Relaxed surfaces of TaPt5Si (P4/mmm)

Miller indices refer to the conventional cell with roughly a = 4.0 Å, c = 20.8 Å. A slab's termination, or an adsorbate's site, needn't be the most stable one. Unless it was free, the lattice is the bulk crystal's, which may come from another functional.

A (001) slab (30 Pt, 6 Si and 6 Ta atoms), relaxed in RPBE:
42
Lattice="5.6606 0 0 0 5.6606 0 0 0 35.9954" pbc="T T F"
Si 2.83 0 7.777
Pt 1.38 1.45 8.957
Pt 4.28 1.45 8.957
Pt 1.38 4.211 8.957
Pt 4.28 4.211 8.957
Si 0 0 10.385
Si 2.83 2.83 10.385
Pt 1.413 1.417 11.948
Pt 4.247 1.417 11.948
Pt 1.413 4.243 11.948
Pt 4.247 4.243 11.948
Pt 0 0 13.929
Pt 2.83 2.83 13.929
Ta 2.83 0 13.968
Ta 0 2.83 13.953
Pt 1.415 1.415 15.962
Pt 4.246 1.415 15.962
Pt 1.415 4.245 15.962
Pt 4.246 4.245 15.962
Ta 0 0 17.998
Pt 2.83 0 17.993
Pt 0 2.83 18.002
Ta 2.83 2.83 17.998
Pt 1.415 1.415 20.034
Pt 4.245 1.415 20.034
Pt 1.415 4.246 20.034
Pt 4.245 4.246 20.034
Ta 2.83 0 22.042
Ta 0 2.83 22.028
Pt 0 0 22.067
Pt 2.83 2.83 22.067
Pt 1.417 1.413 24.047
Pt 4.243 1.413 24.047
Pt 1.417 4.247 24.047
Pt 4.243 4.247 24.047
Si 0 0 25.61
Si 2.83 2.83 25.61
Pt 1.45 1.38 27.038
Pt 4.211 1.38 27.038
Pt 1.45 4.28 27.038
Pt 4.211 4.28 27.038
Si 0 2.83 28.218

A (001) slab with H added as an adsorbate (1 H, 30 Pt, 6 Si and 6 Ta atoms), relaxed in RPBE with the first 35 atoms held:
43
Lattice="5.6606 0 0 0 5.6606 0 0 0 35.9954" pbc="T T F"
Si 2.83 0 6.527
Pt 1.38 1.45 7.707
Pt 4.28 1.45 7.707
Pt 1.38 4.211 7.707
Pt 4.28 4.211 7.707
Si 0 0 9.135
Si 2.83 2.83 9.135
Pt 1.413 1.417 10.698
Pt 4.247 1.417 10.698
Pt 1.413 4.243 10.698
Pt 4.247 4.243 10.698
Pt 0 0 12.679
Ta 2.83 0 12.718
Ta 0 2.83 12.703
Pt 2.83 2.83 12.679
Pt 1.415 1.415 14.712
Pt 4.246 1.415 14.712
Pt 1.415 4.245 14.712
Pt 4.246 4.245 14.712
Ta 0 0 16.748
Pt 2.83 0 16.743
Ta 2.83 2.83 16.748
Pt 0 2.83 16.752
Pt 1.415 1.415 18.784
Pt 4.245 1.415 18.784
Pt 1.415 4.246 18.784
Pt 4.245 4.246 18.784
Pt 0 0 20.817
Ta 2.83 0 20.792
Ta 0 2.83 20.778
Pt 2.83 2.83 20.817
Pt 1.417 1.413 22.797
Pt 4.243 1.413 22.797
Pt 1.417 4.247 22.797
Pt 4.243 4.247 22.797
Si 5.66 0.001 24.386
Si 2.829 2.831 24.386
Pt 1.451 1.38 25.826
Pt 4.207 1.38 25.826
Pt 1.451 4.283 25.826
Pt 4.207 4.284 25.826
Si 5.659 2.832 27.057
H 5.659 2.832 28.561

A (001) slab with H added as an adsorbate (1 H, 30 Pt, 6 Si and 6 Ta atoms), relaxed in RPBE with the first 35 atoms held:
43
Lattice="5.6606 0 0 0 5.6606 0 0 0 35.9954" pbc="T T F"
Si 2.83 0 6.527
Pt 1.38 1.45 7.707
Pt 4.28 1.45 7.707
Pt 1.38 4.211 7.707
Pt 4.28 4.211 7.707
Si 0 0 9.135
Si 2.83 2.83 9.135
Pt 1.413 1.417 10.698
Pt 4.247 1.417 10.698
Pt 1.413 4.243 10.698
Pt 4.247 4.243 10.698
Pt 0 0 12.679
Ta 2.83 0 12.718
Ta 0 2.83 12.703
Pt 2.83 2.83 12.679
Pt 1.415 1.415 14.712
Pt 4.246 1.415 14.712
Pt 1.415 4.245 14.712
Pt 4.246 4.245 14.712
Ta 0 0 16.748
Pt 2.83 0 16.743
Ta 2.83 2.83 16.748
Pt 0 2.83 16.752
Pt 1.415 1.415 18.784
Pt 4.245 1.415 18.784
Pt 1.415 4.246 18.784
Pt 4.245 4.246 18.784
Pt 0 0 20.817
Ta 2.83 0 20.792
Ta 0 2.83 20.778
Pt 2.83 2.83 20.817
Pt 1.417 1.413 22.797
Pt 4.243 1.413 22.797
Pt 1.417 4.247 22.797
Pt 4.243 4.247 22.797
Si 0 0.021 24.33
Si 2.83 2.849 24.343
Pt 1.446 1.406 25.772
Pt 4.214 1.406 25.772
Pt 1.434 4.312 25.829
Pt 4.227 4.312 25.829
H 2.83 4.826 26.807
Si 0 2.811 26.98

A (001) slab with H added as an adsorbate (1 H, 30 Pt, 6 Si and 6 Ta atoms), relaxed in RPBE with the first 35 atoms held:
43
Lattice="5.6606 0 0 0 5.6606 0 0 0 35.9954" pbc="T T F"
Si 2.83 0 6.527
Pt 1.38 1.45 7.707
Pt 4.28 1.45 7.707
Pt 1.38 4.211 7.707
Pt 4.28 4.211 7.707
Si 0 0 9.135
Si 2.83 2.83 9.135
Pt 1.413 1.417 10.698
Pt 4.247 1.417 10.698
Pt 1.413 4.243 10.698
Pt 4.247 4.243 10.698
Pt 0 0 12.679
Ta 2.83 0 12.718
Ta 0 2.83 12.703
Pt 2.83 2.83 12.679
Pt 1.415 1.415 14.712
Pt 4.246 1.415 14.712
Pt 1.415 4.245 14.712
Pt 4.246 4.245 14.712
Ta 0 0 16.748
Pt 2.83 0 16.743
Ta 2.83 2.83 16.748
Pt 0 2.83 16.752
Pt 1.415 1.415 18.784
Pt 4.245 1.415 18.784
Pt 1.415 4.246 18.784
Pt 4.245 4.246 18.784
Pt 0 0 20.817
Ta 2.83 0 20.792
Ta 0 2.83 20.778
Pt 2.83 2.83 20.817
Pt 1.417 1.413 22.797
Pt 4.243 1.413 22.797
Pt 1.417 4.247 22.797
Pt 4.243 4.247 22.797
Si 0 0 24.343
Si 2.831 2.831 24.343
Pt 1.444 1.389 25.816
Pt 4.218 1.388 25.814
Pt 1.443 4.273 25.817
Pt 4.219 4.274 25.816
H 2.816 5.646 26.324
Si 5.66 2.829 27.003

A (001) slab with CO added as an adsorbate (1 C, 1 O, 30 Pt, 6 Si and 6 Ta atoms), relaxed in RPBE with the first 35 atoms held:
44
Lattice="5.6606 0 0 0 5.6606 0 0 0 35.9954" pbc="T T F"
Si 2.83 0 6.527
Pt 1.38 1.45 7.707
Pt 4.28 1.45 7.707
Pt 1.38 4.211 7.707
Pt 4.28 4.211 7.707
Si 0 0 9.135
Si 2.83 2.83 9.135
Pt 1.413 1.417 10.698
Pt 4.247 1.417 10.698
Pt 1.413 4.243 10.698
Pt 4.247 4.243 10.698
Pt 0 0 12.679
Ta 2.83 0 12.718
Ta 0 2.83 12.703
Pt 2.83 2.83 12.679
Pt 1.415 1.415 14.712
Pt 4.246 1.415 14.712
Pt 1.415 4.245 14.712
Pt 4.246 4.245 14.712
Ta 0 0 16.748
Pt 2.83 0 16.743
Ta 2.83 2.83 16.748
Pt 0 2.83 16.752
Pt 1.415 1.415 18.784
Pt 4.245 1.415 18.784
Pt 1.415 4.246 18.784
Pt 4.245 4.246 18.784
Pt 0 0 20.817
Ta 2.83 0 20.792
Ta 0 2.83 20.778
Pt 2.83 2.83 20.817
Pt 1.417 1.413 22.797
Pt 4.243 1.413 22.797
Pt 1.417 4.247 22.797
Pt 4.243 4.247 22.797
Si 0 0.004 24.315
Si 2.83 2.838 24.306
Pt 1.443 1.407 25.737
Pt 4.217 1.406 25.737
Pt 1.45 4.297 25.892
Pt 4.21 4.297 25.892
Si 0 2.725 27.04
C 2.83 4.816 27.375
O 2.83 5.045 28.527

A (001) slab with CO added as an adsorbate (1 C, 1 O, 30 Pt, 6 Si and 6 Ta atoms), relaxed in RPBE with the first 35 atoms held:
44
Lattice="5.6606 0 0 0 5.6606 0 0 0 35.9954" pbc="T T F"
Si 2.83 0 6.527
Pt 1.38 1.45 7.707
Pt 4.28 1.45 7.707
Pt 1.38 4.211 7.707
Pt 4.28 4.211 7.707
Si 0 0 9.135
Si 2.83 2.83 9.135
Pt 1.413 1.417 10.698
Pt 4.247 1.417 10.698
Pt 1.413 4.243 10.698
Pt 4.247 4.243 10.698
Pt 0 0 12.679
Ta 2.83 0 12.718
Ta 0 2.83 12.703
Pt 2.83 2.83 12.679
Pt 1.415 1.415 14.712
Pt 4.246 1.415 14.712
Pt 1.415 4.245 14.712
Pt 4.246 4.245 14.712
Ta 0 0 16.748
Pt 2.83 0 16.743
Ta 2.83 2.83 16.748
Pt 0 2.83 16.752
Pt 1.415 1.415 18.784
Pt 4.245 1.415 18.784
Pt 1.415 4.246 18.784
Pt 4.245 4.246 18.784
Pt 0 0 20.817
Ta 2.83 0 20.792
Ta 0 2.83 20.778
Pt 2.83 2.83 20.817
Pt 1.417 1.413 22.797
Pt 4.243 1.413 22.797
Pt 1.417 4.247 22.797
Pt 4.243 4.247 22.797
Si 0 0 24.312
Si 2.83 2.83 24.312
Pt 1.443 1.386 25.824
Pt 4.218 1.387 25.823
Pt 1.443 4.272 25.824
Pt 4.218 4.272 25.825
Si 0 2.828 27.055
C 2.829 5.657 27.051
O 2.829 5.657 28.244
